Relaxed surfaces of BeCd4Te5 (I-4m2)

Miller indices refer to the conventional cell with roughly a = 4.5 Å, c = 31.8 Å. A slab's termination, or an adsorbate's site, needn't be the most stable one. Unless it was free, the lattice is the bulk crystal's, which may come from another functional.

A (1 1 10) slab (5 Be, 20 Cd and 25 Te atoms), relaxed in r2SCAN+rVV10 with the first 10 atoms held:
50
Lattice="6.2922 0 0 0 22.5679 0 0 0 23.9234" pbc="T T F"
Te 4.719 20.171 11.702
Te 4.719 2.256 11.837
Cd 0 22.503 11.774
Cd 0 4.576 11.899
Te 4.719 6.898 11.962
Cd 0 9.22 12.025
Be 0 18.182 11.962
Te 4.719 11.54 12.087
Cd 0 13.861 12.149
Te 4.719 16.193 12.222
Te 4.614 6.718 7.052
Te 4.559 11.408 7.149
Te 4.93 1.851 7.22
Te 4.519 15.996 7.237
Te 4.438 20.564 7.675
Cd 5.883 4.386 7.859
Cd 5.85 9.066 7.874
Cd 5.85 13.697 8.01
Cd 5.832 18.23 8.136
Be 5.863 22.433 8.18
Cd 3.199 2.094 9.419
Cd 3.26 6.837 9.506
Te 1.597 22.33 9.489
Te 1.704 4.48 9.642
Cd 3.258 11.454 9.638
Te 1.624 9.136 9.712
Be 3.097 20.315 9.727
Te 1.62 13.764 9.846
Cd 3.283 16.061 9.763
Te 1.578 18.325 9.994
Te 1.578 18.039 13.929
Te 1.62 0.032 14.077
Te 1.624 4.66 14.211
Be 3.097 16.049 14.196
Cd 3.283 20.303 14.161
Cd 3.258 2.342 14.286
Te 1.704 9.316 14.282
Cd 3.26 6.959 14.418
Te 1.597 14.034 14.435
Cd 3.199 11.702 14.504
Be 5.863 13.93 15.743
Cd 5.832 18.134 15.788
Cd 5.85 0.099 15.913
Cd 5.85 4.73 16.05
Cd 5.883 9.41 16.065
Te 4.438 15.8 16.248
Te 4.93 11.945 16.704
Te 4.519 20.367 16.686
Te 4.559 2.388 16.775
Te 4.614 7.078 16.872

A (100) slab (5 Be, 20 Cd and 25 Te atoms), relaxed in r2SCAN+rVV10:
50
Lattice="4.4493 0 0 0 32.3639 0 0 0 23.2786" pbc="T T F"
Te 0 4.739 6.863
Te 0 11.711 6.891
Te 0 24.302 6.857
Te 0 17.212 7.048
Te 0 31.205 7.361
Cd 2.225 3.375 7.738
Cd 2.225 10.302 7.697
Cd 2.225 22.905 7.671
Be 2.225 16.358 7.835
Cd 2.225 29.712 7.927
Cd 0 6.295 9.182
Te 2.225 8.046 9.297
Cd 0 18.948 9.256
Te 2.225 20.694 9.324
Cd 0 25.68 9.291
Cd 0 13.031 9.354
Te 2.225 27.424 9.443
Te 2.225 1.259 9.508
Be 0 32.328 9.513
Te 2.225 14.766 9.611
Cd 2.225 3.1 11.639
Te 0 4.833 11.639
Cd 2.225 9.601 11.639
Te 0 11.347 11.639
Be 2.225 16.13 11.639
Te 0 17.412 11.639
Cd 2.225 22.303 11.639
Te 0 24.063 11.639
Cd 2.225 29.209 11.639
Te 0 30.999 11.639
Te 2.225 14.766 13.668
Te 2.225 1.259 13.77
Te 2.225 27.424 13.836
Be 0 32.328 13.766
Cd 0 13.031 13.924
Te 2.225 8.046 13.981
Cd 0 18.948 14.023
Te 2.225 20.694 13.955
Cd 0 25.68 13.987
Cd 0 6.295 14.097
Be 2.225 16.358 15.443
Cd 2.225 29.712 15.352
Cd 2.225 3.375 15.541
Cd 2.225 10.302 15.582
Cd 2.225 22.905 15.608
Te 0 31.205 15.917
Te 0 17.212 16.231
Te 0 4.739 16.416
Te 0 11.711 16.388
Te 0 24.302 16.422

A (118) slab (10 Be, 40 Cd and 50 Te atoms), relaxed in r2SCAN+rVV10 with the first 38 atoms held:
100
Lattice="12.5845 0 0 3.1461 20.4994 0 0 0 26.7975" pbc="T T F"
Te 4.719 12.757 11.393
Te 11.011 12.757 11.393
Cd 6.292 10.431 11.577
Cd 12.584 10.431 11.577
Te 4.719 8.118 11.771
Te 11.011 8.118 11.771
Cd 6.292 5.804 11.964
Cd 12.584 5.804 11.964
Te 4.719 3.49 12.157
Te 11.011 3.49 12.157
Cd 6.292 1.175 12.35
Cd 12.584 1.175 12.35
Te 7.865 19.361 12.543
Te 14.158 19.361 12.543
Cd 3.146 17.048 12.737
Cd 9.438 17.048 12.737
Te 7.865 14.723 12.921
Te 14.158 14.723 12.921
Be 3.146 12.774 13.399
Be 9.438 12.774 13.399
Te 7.865 10.825 13.876
Te 14.158 10.825 13.876
Cd 3.146 8.5 14.061
Cd 9.438 8.5 14.061
Te 1.573 6.186 14.254
Te 7.865 6.186 14.254
Cd 3.146 3.873 14.448
Cd 9.438 3.873 14.448
Te 1.573 1.558 14.641
Te 7.865 1.558 14.641
Cd 6.292 19.743 14.833
Cd 12.584 19.743 14.833
Te 4.719 17.43 15.027
Te 11.011 17.43 15.027
Cd 6.292 15.116 15.22
Cd 12.584 15.116 15.22
Te 4.719 12.791 15.405
Te 11.011 12.791 15.405
Te 11.008 7.684 6.85
Te 4.535 2.611 7.324
Te 10.856 2.809 7.328
Cd 11.916 5.36 7.794
Te 8.044 18.387 7.988
Te 14.356 18.49 7.999
Cd 5.873 0.402 8.425
Cd 12.119 0.589 8.375
Cd 6.372 4.197 8.37
Te 7.585 14.69 8.867
Te 13.878 14.722 8.855
Te 13.793 10.18 8.989
Te 7.596 10.084 9.089
Cd 9.789 8.348 9.167
Be 2.714 16.623 9.169
Be 9.021 16.566 9.19
Te 1.567 5.499 9.589
Cd 2.629 12.428 9.619
Cd 8.916 12.395 9.606
Te 8.036 5.737 9.721
Cd 3.184 3.202 9.79
Cd 9.566 3.317 9.75
Cd 2.606 8.074 9.971
Te 1.684 0.839 10.116
Te 7.998 0.922 10.115
Cd 6.345 18.943 10.167
Cd 12.639 18.99 10.162
Te 4.74 16.647 10.484
Te 11.046 16.665 10.493
Be 6.265 14.678 10.928
Be 12.569 14.682 10.93
Be 6.275 10.882 15.863
Be 12.56 10.851 15.873
Te 4.748 8.905 16.305
Te 11.037 8.88 16.312
Cd 6.349 6.607 16.627
Cd 12.632 6.555 16.636
Te 11.136 4.126 16.691
Te 4.834 4.21 16.68
Cd 8.897 17.486 16.823
Cd 12.708 1.729 17.045
Cd 6.335 1.85 17.007
Te 14.327 19.806 17.079
Cd 2.618 13.103 17.201
Cd 8.926 13.163 17.168
Te 7.857 20.058 17.206
Be 2.721 8.909 17.617
Be 9.015 8.993 17.618
Cd 3.493 17.179 17.629
Te 13.896 15.43 17.709
Te 7.491 15.391 17.815
Te 13.879 10.802 17.938
Te 7.585 10.876 17.936
Cd 9.521 0.853 18.429
Cd 2.68 4.446 18.417
Cd 9.013 4.657 18.38
Te 1.777 7.046 18.791
Te 8.035 7.171 18.816
Cd 5.619 20.181 18.998
Te 1.415 2.231 19.47
Te 7.685 2.44 19.475
Te 4.727 17.85 19.937

A (118) slab (10 Be, 40 Cd and 50 Te atoms), relaxed in r2SCAN+rVV10 with the first 38 atoms held:
100
Lattice="12.5845 0 0 3.1461 20.4994 0 0 0 26.7975" pbc="T T F"
Be 3.146 12.774 11.302
Be 9.438 12.774 11.302
Te 7.865 10.825 11.779
Te 14.158 10.825 11.779
Cd 3.146 8.5 11.964
Cd 9.438 8.5 11.964
Te 1.573 6.186 12.157
Te 7.865 6.186 12.157
Cd 3.146 3.873 12.351
Cd 9.438 3.873 12.351
Te 1.573 1.558 12.543
Te 7.865 1.558 12.543
Cd 6.292 19.743 12.736
Cd 12.584 19.743 12.736
Te 4.719 17.43 12.93
Te 11.011 17.43 12.93
Cd 6.292 15.116 13.123
Cd 12.584 15.116 13.123
Te 4.719 12.791 13.308
Te 11.011 12.791 13.308
Be 6.292 10.842 13.785
Be 12.584 10.842 13.785
Te 4.719 8.894 14.263
Te 11.011 8.894 14.263
Cd 6.292 6.569 14.447
Cd 12.584 6.569 14.447
Te 4.719 4.255 14.641
Te 11.011 4.255 14.641
Cd 6.292 1.942 14.834
Cd 12.584 1.942 14.834
Te 7.865 20.126 15.027
Te 14.158 20.126 15.027
Cd 3.146 17.812 15.22
Cd 9.438 17.812 15.22
Te 7.865 15.499 15.413
Te 14.158 15.499 15.413
Cd 3.146 13.185 15.607
Cd 9.438 13.185 15.607
Te 14.165 10.488 6.855
Te 7.638 5.4 7.295
Te 1.35 5.592 7.286
Te 7.719 0.787 7.679
Te 1.447 0.91 7.682
Cd 2.428 8.126 7.745
Cd 8.965 3.135 8.313
Cd 2.637 3.351 8.261
Cd 9.502 6.941 8.349
Te 4.937 16.59 8.372
Te 11.22 16.562 8.356
Cd 5.869 19.18 8.735
Cd 12.202 19.108 8.762
Cd 12.909 10.971 9.193
Te 4.425 12.859 9.201
Te 10.762 12.783 9.264
Be 12.144 14.702 9.537
Te 4.664 8.145 9.563
Be 5.886 14.734 9.554
Te 11.184 8.428 9.73
Cd 6.31 5.872 9.799
Cd 12.697 6.002 9.754
Cd 5.8 10.64 9.947
Cd 6.398 1.223 10.126
Cd 12.702 1.3 10.118
Te 4.748 3.535 10.057
Te 11.057 3.637 10.054
Cd 3.214 17.043 10.545
Cd 9.514 17.032 10.53
Te 7.983 19.414 10.505
Te 14.303 19.459 10.515
Te 7.906 14.733 10.869
Te 14.181 14.741 10.861
Te 7.827 10.885 15.737
Te 14.14 10.861 15.736
Be 3.107 8.928 16.245
Be 9.397 8.984 16.218
Te 1.563 6.953 16.725
Te 7.892 6.998 16.687
Cd 12.059 20.14 16.832
Te 1.844 2.016 17.007
Cd 3.191 4.566 16.995
Cd 9.423 4.638 16.957
Cd 12.017 15.74 17.146
Te 7.944 2.249 17.159
Cd 5.718 15.688 17.18
Cd 5.762 11.201 17.546
Cd 12.097 11.321 17.522
Cd 6.665 19.845 17.64
Te 4.495 18.08 17.691
Te 10.651 18.038 17.797
Be 5.837 7.012 17.977
Be 12.092 7.199 17.993
Te 4.393 13.474 18.142
Te 10.681 13.549 18.145
Cd 12.725 3.53 18.313
Te 4.423 8.917 18.308
Te 10.684 9.08 18.301
Cd 5.658 2.465 18.861
Te 4.909 5.149 19.127
Te 11.08 5.386 19.199
Te 4.717 0.199 19.907

A (118) slab (10 Be, 40 Cd and 50 Te atoms), relaxed in r2SCAN+rVV10 with the first 38 atoms held:
100
Lattice="6.2922 0 0 0 40.9988 0 0 0 26.7975" pbc="T T F"
Te 4.719 12.757 11.393
Te 1.573 33.256 11.393
Cd 0 10.431 11.577
Cd 3.146 30.931 11.577
Te 4.719 8.118 11.771
Te 1.573 28.617 11.771
Cd 0 5.804 11.964
Cd 3.146 26.304 11.964
Te 4.719 3.49 12.157
Te 1.573 23.989 12.157
Cd 0 1.175 12.35
Cd 3.146 21.675 12.35
Te 1.573 19.361 12.543
Te 4.719 39.861 12.543
Cd 3.146 17.048 12.737
Cd 0 37.547 12.737
Te 1.573 14.723 12.921
Te 4.719 35.222 12.921
Be 3.146 12.774 13.399
Be 0 33.273 13.399
Te 1.573 10.825 13.876
Te 4.719 31.325 13.876
Cd 3.146 8.5 14.061
Cd 0 28.999 14.061
Te 1.573 6.186 14.254
Te 4.719 26.686 14.254
Cd 3.146 3.873 14.448
Cd 0 24.372 14.448
Te 1.573 1.558 14.641
Te 4.719 22.058 14.641
Cd 0 19.743 14.833
Cd 3.146 40.243 14.833
Te 4.719 17.43 15.027
Te 1.573 37.929 15.027
Cd 0 15.116 15.22
Cd 3.146 35.616 15.22
Te 4.719 12.791 15.405
Te 1.573 33.291 15.405
Te 4.672 7.614 6.98
Te 4.633 2.826 7.33
Te 1.327 23.064 7.254
Cd 5.77 5.361 7.918
Te 1.671 18.299 7.949
Te 5 39.033 8.026
Cd 2.657 20.785 8.338
Cd 3.26 24.542 8.291
Cd 5.91 0.68 8.408
Te 1.297 14.623 8.86
Te 4.301 30.787 8.943
Te 4.434 35.277 8.855
Te 1.249 10.054 9.066
Be 2.714 16.494 9.167
Be 5.884 37.175 9.186
Cd 3.235 8.077 9.263
Cd 2.647 12.301 9.604
Cd 5.774 33.02 9.611
Cd 3.232 3.34 9.685
Te 1.632 5.597 9.704
Te 4.932 26.099 9.686
Cd 0.142 23.591 9.799
Te 4.774 21.34 10.045
Cd 5.819 28.818 9.955
Cd 3.209 39.534 10.107
Te 1.745 0.907 10.171
Cd 0.062 18.886 10.208
Te 4.727 16.617 10.469
Te 1.621 37.186 10.509
Be 0.004 14.634 10.941
Be 3.104 35.224 10.911
Be 0.004 10.914 15.857
Be 3.104 31.322 15.886
Te 4.727 8.931 16.329
Te 1.621 29.36 16.288
Cd 0.062 6.662 16.589
Te 1.745 24.641 16.626
Cd 3.209 27.013 16.69
Te 4.774 4.207 16.753
Cd 5.819 37.728 16.842
Cd 0.142 1.957 16.999
Te 1.632 19.951 17.093
Cd 3.232 22.208 17.112
Te 4.932 40.447 17.111
Cd 2.647 13.247 17.194
Cd 5.774 33.527 17.187
Cd 3.235 17.471 17.535
Be 2.714 9.054 17.63
Be 5.884 29.371 17.612
Te 1.249 15.493 17.731
Te 1.297 10.925 17.938
Te 4.434 31.269 17.943
Te 4.301 35.76 17.855
Cd 5.91 24.868 18.389
Cd 3.26 1.005 18.506
Cd 2.657 4.762 18.459
Te 1.671 7.248 18.848
Te 5 27.513 18.772
Cd 5.77 20.186 18.88
Te 1.327 2.483 19.544
Te 4.633 22.722 19.467
Te 4.672 17.934 19.818

A (001) slab (2 Be, 8 Cd and 10 Te atoms), relaxed in r2SCAN+rVV10 with the first 10 atoms held:
20
Lattice="6.2922 0 0 0 6.2922 0 0 0 30.562" pbc="T T F"
Te 4.719 1.573 12.315
Te 1.573 4.719 12.315
Cd 0 0 14.022
Cd 3.146 3.146 14.022
Te 1.573 1.573 15.744
Te 4.719 4.719 15.744
Be 3.146 0 16.99
Be 0 3.146 16.99
Te 4.719 1.573 18.235
Te 1.573 4.719 18.235
Cd 0 0 8.728
Te 1.85 1.85 8.841
Te 4.442 4.442 8.841
Cd 3.146 0 10.59
Cd 0 3.146 10.59
Cd 0 0 19.974
Cd 3.146 3.146 19.974
Te 1.85 1.296 21.722
Te 4.442 4.996 21.722
Cd 0 3.146 21.847

A (1 1 10) slab (8 Be, 32 Cd and 40 Te atoms), relaxed in r2SCAN+rVV10 with the first 28 atoms held:
80
Lattice="6.2922 0 0 0 22.5679 0 0 0 30.6911" pbc="T T F"
Cd 0 9.22 12.025
Te 4.719 11.54 12.087
Cd 0 13.861 12.149
Te 4.719 16.193 12.222
Te 1.573 17.978 13.958
Cd 3.146 20.31 14.03
Te 1.573 0.063 14.092
Cd 3.146 2.383 14.155
Te 1.573 4.705 14.218
Be 3.146 15.989 14.218
Cd 3.146 7.027 14.281
Te 1.573 9.347 14.343
Cd 3.146 11.668 14.405
Te 1.573 14 14.478
Te 4.719 15.785 16.214
Cd 0 18.117 16.286
Te 4.719 20.438 16.348
Cd 0 0.19 16.41
Te 4.719 2.512 16.473
Cd 0 4.834 16.537
Be 0 13.796 16.473
Te 4.719 7.154 16.599
Cd 0 9.475 16.661
Te 4.719 11.807 16.733
Te 1.573 13.592 18.469
Cd 3.146 15.924 18.542
Te 1.573 18.245 18.604
Cd 3.146 20.565 18.666
Te 4.615 6.741 7.009
Te 4.925 1.844 7.228
Te 4.553 11.428 7.154
Te 4.517 16.02 7.265
Te 4.407 20.585 7.722
Cd 5.847 4.397 7.847
Cd 5.843 9.079 7.87
Cd 5.838 13.712 8.03
Cd 5.812 18.259 8.184
Be 5.853 22.441 8.232
Cd 3.156 2.095 9.391
Cd 3.247 6.851 9.449
Te 1.683 4.5 9.613
Cd 3.254 11.463 9.639
Te 1.556 22.342 9.589
Te 1.618 9.15 9.712
Cd 3.254 16.079 9.772
Be 3.088 20.332 9.782
Te 1.618 13.769 9.855
Te 1.563 18.34 10.041
Te 4.719 20.157 11.743
Te 4.669 2.325 11.806
Cd 0.022 4.615 11.894
Te 4.692 6.92 11.9
Cd 6.192 22.56 11.866
Be 0 18.164 12.015
Be 3.146 11.621 18.676
Te 1.546 0.297 18.791
Cd 3.168 2.602 18.797
Cd 3.046 7.225 18.825
Te 1.523 4.892 18.885
Te 1.573 9.628 18.948
Te 4.709 11.445 20.65
Te 4.764 16.016 20.836
Be 6.235 9.453 20.909
Cd 0.108 13.706 20.919
Te 4.764 20.635 20.979
Te 4.829 2.717 21.078
Te 4.702 7.443 21.102
Cd 0.108 18.322 21.052
Cd 0.101 0.366 21.242
Cd 0.01 5.122 21.3
Be 2.706 7.344 22.459
Cd 2.666 11.526 22.507
Cd 2.692 16.073 22.661
Cd 2.701 2.82 22.845
Cd 2.697 20.706 22.821
Te 1.261 9.2 22.969
Te 1.371 13.765 23.426
Te 1.779 5.373 23.464
Te 1.407 18.357 23.537
Te 1.469 0.477 23.682

A (100) slab (8 Be, 32 Cd and 40 Te atoms), relaxed in r2SCAN+rVV10 with the first 20 atoms held:
80
Lattice="4.4493 0 0 0 32.3639 0 0 0 29.9525" pbc="T T F"
Be 0 0 13.864
Te 2.225 1.245 13.864
Cd 0 6.382 13.864
Te 2.225 8.091 13.864
Cd 0 13.215 13.864
Te 2.225 14.937 13.864
Cd 0 19.149 13.864
Te 2.225 20.857 13.864
Cd 0 25.982 13.864
Te 2.225 27.689 13.864
Cd 2.225 2.967 16.089
Te 0 4.675 16.089
Cd 2.225 9.8 16.089
Te 0 11.507 16.089
Be 2.225 16.182 16.089
Te 0 17.427 16.089
Cd 2.225 22.564 16.089
Te 0 24.273 16.089
Cd 2.225 29.397 16.089
Te 0 31.119 16.089
Te 0 4.775 6.833
Te 0 24.383 6.806
Te 0 11.805 6.886
Te 0 17.269 7.105
Te 0 31.339 7.386
Cd 2.225 22.994 7.647
Cd 2.225 10.386 7.69
Cd 2.225 3.434 7.759
Be 2.225 16.437 7.926
Cd 2.225 29.838 7.911
Cd 0 6.37 9.122
Cd 0 25.821 9.201
Te 2.225 8.126 9.291
Cd 0 13.14 9.336
Cd 0 19.068 9.265
Te 2.225 20.817 9.352
Te 2.225 27.556 9.427
Be 0 0.067 9.555
Te 2.225 1.338 9.555
Te 2.225 14.848 9.712
Te 0 4.814 11.542
Cd 2.225 9.748 11.612
Te 0 11.475 11.627
Te 0 17.479 11.634
Cd 2.225 22.535 11.619
Te 0 24.272 11.584
Cd 2.225 29.354 11.621
Cd 2.225 3.102 11.745
Te 0 31.099 11.697
Be 2.225 16.223 11.757
Be 0 0.041 18.195
Cd 0 19.284 18.207
Te 2.225 1.297 18.318
Cd 0 6.353 18.333
Cd 0 13.172 18.331
Te 2.225 14.917 18.255
Cd 0 25.93 18.34
Te 2.225 27.657 18.326
Te 2.225 8.09 18.368
Te 2.225 20.996 18.41
Te 0 31.03 20.24
Be 2.225 16.249 20.398
Te 0 17.52 20.397
Te 0 11.374 20.526
Te 0 4.635 20.601
Cd 2.225 29.322 20.616
Cd 2.225 2.886 20.688
Te 0 24.308 20.661
Cd 2.225 9.639 20.751
Cd 2.225 22.552 20.83
Be 0 0.255 22.027
Cd 0 13.656 22.042
Cd 0 19.616 22.194
Cd 0 6.812 22.305
Cd 0 26.568 22.263
Te 2.225 15.157 22.567
Te 2.225 1.087 22.847
Te 2.225 8.201 23.146
Te 2.225 20.957 23.12
Te 2.225 27.987 23.067
